Relaxed structures: Im-3m Cr(110) on P63/mcm Ti5Si3(10-10)

3 cells of Cr(110) on 1 of Ti5Si3(10-10), with [1-11] along [0001]; the film is strained by +2.9% and −0.1% in the plane and −1.5% along its normal. The learned potential PET-MAD placed the film on the substrate, for up to three pairs of terminations. DFT then relaxed up to 6 Å on each side of the interface, with the rest of the substrate held and the rest of the film rigid, and the same atoms of each slab alone.

The interface (Cr36Si12Ti20), relaxed in r2SCAN+rVV10:
68
Lattice="5.1035 0 0 0 7.44 0 0 0 38.4" pbc="T T F"
Si 1.276 2.251 7.415
Si 3.826 5.204 7.414
Ti 0 0.006 7.784
Ti 2.55 0.009 7.786
Ti 3.833 2.777 8.273
Ti 1.278 4.681 8.257
Si 3.83 0.818 9.918
Si 1.274 6.625 9.916
Ti 1.277 1.898 9.953
Ti 3.825 5.544 9.953
Ti 3.826 2.793 11.533
Ti 1.274 4.647 11.53
Ti 0.001 0 12.061
Ti 2.552 0.001 12.059
Si 1.276 2.261 12.441
Si 3.828 5.179 12.441
Si 3.828 1.459 13.831
Si 1.276 5.981 13.831
Ti 0 3.72 14.212
Ti 2.552 3.72 14.233
Ti 1.278 0.929 14.728
Ti 3.825 6.511 14.728
Ti 3.806 1.825 16.349
Si 1.248 2.9 16.349
Si 3.855 4.54 16.35
Ti 1.297 5.615 16.349
Ti 1.152 1.037 18.118
Ti 3.951 6.401 18.121
Ti 2.551 3.719 18.443
Ti 5.102 3.719 18.488
Si 3.652 1.384 18.828
Si 1.45 6.055 18.828
Cr 5.1 0 20.599
Cr 2.548 0.001 20.659
Cr 1.728 2.447 20.665
Cr 3.368 4.994 20.665
Cr 4.292 2.534 20.797
Cr 0.804 4.907 20.797
Cr 0.859 1.229 22.755
Cr 3.407 1.231 22.763
Cr 2.547 3.721 22.778
Cr 5.099 3.721 22.788
Cr 1.687 6.211 22.763
Cr 4.235 6.213 22.755
Cr 2.546 0.001 24.84
Cr 5.098 0.001 24.841
Cr 1.695 2.48 24.839
Cr 4.247 2.475 24.845
Cr 0.845 4.967 24.845
Cr 3.397 4.962 24.839
Cr 0.845 1.241 26.914
Cr 3.397 1.241 26.914
Cr 2.546 3.721 26.914
Cr 5.098 3.721 26.914
Cr 1.696 6.201 26.914
Cr 4.247 6.201 26.914
Cr 2.546 0.001 28.968
Cr 5.098 0.001 28.968
Cr 1.696 2.481 28.968
Cr 4.247 2.481 28.968
Cr 0.845 4.961 28.968
Cr 3.397 4.961 28.968
Cr 0.845 1.241 31.023
Cr 3.397 1.241 31.023
Cr 2.546 3.721 31.023
Cr 5.098 3.721 31.023
Cr 1.696 6.201 31.023
Cr 4.247 6.201 31.023

The strained slab of Im-3m Cr(110) alone (Cr36), relaxed in r2SCAN+rVV10:
36
Lattice="5.1035 0 0 0 7.44 0 0 0 24" pbc="T T F"
Cr 2.546 0 6.838
Cr 5.098 0 6.838
Cr 1.696 2.48 6.838
Cr 4.247 2.48 6.838
Cr 0.845 4.96 6.838
Cr 3.397 4.96 6.838
Cr 0.845 1.24 8.9
Cr 3.397 1.24 8.9
Cr 2.546 3.72 8.9
Cr 5.098 3.72 8.9
Cr 1.696 6.199 8.9
Cr 4.247 6.199 8.9
Cr 2.546 0 10.963
Cr 5.098 0 10.963
Cr 1.696 2.48 10.963
Cr 4.247 2.479 10.963
Cr 0.845 4.96 10.963
Cr 3.397 4.96 10.963
Cr 0.845 1.24 13.027
Cr 3.397 1.24 13.027
Cr 2.546 3.72 13.027
Cr 5.098 3.72 13.027
Cr 1.696 6.199 13.027
Cr 4.247 6.199 13.027
Cr 2.546 0 15.082
Cr 5.098 0 15.082
Cr 1.696 2.48 15.082
Cr 4.247 2.48 15.082
Cr 0.845 4.96 15.082
Cr 3.397 4.96 15.082
Cr 0.845 1.24 17.136
Cr 3.397 1.24 17.136
Cr 2.546 3.72 17.136
Cr 5.098 3.72 17.136
Cr 1.696 6.199 17.136
Cr 4.247 6.199 17.136

The interface (Cr36Si12Ti20), relaxed in r2SCAN+rVV10:
68
Lattice="5.1035 0 0 0 7.44 0 0 0 38.4" pbc="T T F"
Si 1.265 2.916 7.565
Si 3.837 4.53 7.566
Ti 3.82 1.917 7.669
Ti 1.281 5.529 7.668
Ti 1.275 0.944 9.148
Ti 3.829 6.496 9.148
Ti 0 3.72 9.717
Ti 2.552 3.721 9.709
Si 3.826 1.449 10.098
Si 1.276 5.991 10.098
Si 1.278 2.254 11.474
Si 3.828 5.185 11.475
Ti 0 0 11.866
Ti 2.552 0 11.865
Ti 3.828 2.79 12.383
Ti 1.276 4.65 12.383
Si 3.82 0.797 14.008
Ti 1.274 1.857 13.96
Ti 3.83 5.584 13.962
Si 1.283 6.645 14.007
Ti 3.829 2.745 15.627
Ti 1.274 4.686 15.608
Ti 2.551 0 16.21
Ti 5.102 0 16.179
Si 1.272 2.32 16.397
Si 3.831 5.119 16.401
Si 1.306 5.989 18.145
Si 3.78 1.441 18.204
Ti 2.551 3.717 18.244
Ti 0.001 3.716 18.252
Ti 1.211 1.06 18.548
Ti 3.878 6.372 18.561
Cr 4.284 2.479 20.53
Cr 0.88 4.988 20.506
Cr 1.724 2.525 20.634
Cr 3.44 4.925 20.649
Cr 0.021 0.011 20.674
Cr 2.58 0.019 20.661
Cr 0.866 1.26 22.694
Cr 3.428 1.257 22.69
Cr 0.03 3.729 22.666
Cr 2.579 3.73 22.669
Cr 1.729 6.203 22.686
Cr 4.293 6.2 22.693
Cr 0.027 0.009 24.759
Cr 2.579 0.009 24.755
Cr 1.728 2.491 24.757
Cr 4.279 2.495 24.754
Cr 0.879 4.963 24.753
Cr 3.43 4.967 24.755
Cr 0.879 1.249 26.83
Cr 3.43 1.249 26.83
Cr 0.028 3.729 26.83
Cr 2.58 3.729 26.83
Cr 1.729 6.209 26.83
Cr 4.281 6.209 26.83
Cr 0.028 0.009 28.884
Cr 2.58 0.009 28.884
Cr 1.729 2.489 28.884
Cr 4.281 2.489 28.884
Cr 0.879 4.969 28.884
Cr 3.43 4.969 28.884
Cr 0.879 1.249 30.939
Cr 3.43 1.249 30.939
Cr 0.028 3.729 30.939
Cr 2.58 3.729 30.939
Cr 1.729 6.209 30.939
Cr 4.281 6.209 30.939

The interface (Cr36Si12Ti20), relaxed in r2SCAN+rVV10:
68
Lattice="5.1035 0 0 0 7.44 0 0 0 38.4" pbc="T T F"
Ti 1.276 1.011 7.532
Ti 3.826 6.434 7.532
Ti 0.002 3.72 7.96
Ti 2.549 3.722 7.957
Si 3.829 1.453 8.176
Si 1.275 5.988 8.181
Si 1.278 2.285 9.723
Si 3.829 5.155 9.721
Ti 0 0.001 10.02
Ti 2.552 0 10.018
Ti 3.828 2.781 10.604
Ti 1.276 4.658 10.604
Si 3.828 0.802 12.19
Ti 1.276 1.86 12.19
Ti 3.828 5.58 12.19
Si 1.276 6.638 12.19
Ti 3.827 2.795 13.785
Ti 1.276 4.645 13.785
Ti 0 0 14.321
Ti 2.552 0 14.336
Si 1.269 2.27 14.721
Si 3.835 5.17 14.721
Si 3.839 1.454 16.079
Si 1.264 5.986 16.079
Ti 2.552 3.72 16.538
Ti 0 3.72 16.557
Ti 1.298 0.938 16.993
Ti 3.806 6.501 16.993
Ti 3.91 1.923 18.544
Ti 1.193 5.517 18.544
Si 1.333 2.842 18.692
Si 3.771 4.598 18.692
Cr 0.837 1.225 20.613
Cr 4.266 6.216 20.613
Cr 0 3.72 20.723
Cr 2.552 3.72 20.741
Cr 3.381 1.239 20.912
Cr 1.723 6.201 20.912
Cr 0 0 22.85
Cr 1.678 2.488 22.844
Cr 4.259 2.484 22.843
Cr 0.845 4.956 22.843
Cr 3.425 4.952 22.844
Cr 2.552 0 22.86
Cr 0.848 1.24 24.927
Cr 3.398 1.243 24.931
Cr 0 3.72 24.933
Cr 2.552 3.72 24.921
Cr 1.706 6.197 24.931
Cr 4.256 6.201 24.927
Cr 0 0 27.005
Cr 2.552 0 27.005
Cr 1.701 2.48 27.005
Cr 4.253 2.48 27.005
Cr 0.851 4.96 27.005
Cr 3.402 4.96 27.005
Cr 0.851 1.24 29.059
Cr 3.402 1.24 29.059
Cr 0 3.72 29.059
Cr 2.552 3.72 29.059
Cr 1.701 6.2 29.059
Cr 4.253 6.2 29.059
Cr 0 0 31.114
Cr 2.552 0 31.114
Cr 1.701 2.48 31.114
Cr 4.253 2.48 31.114
Cr 0.851 4.96 31.114
Cr 3.402 4.96 31.114
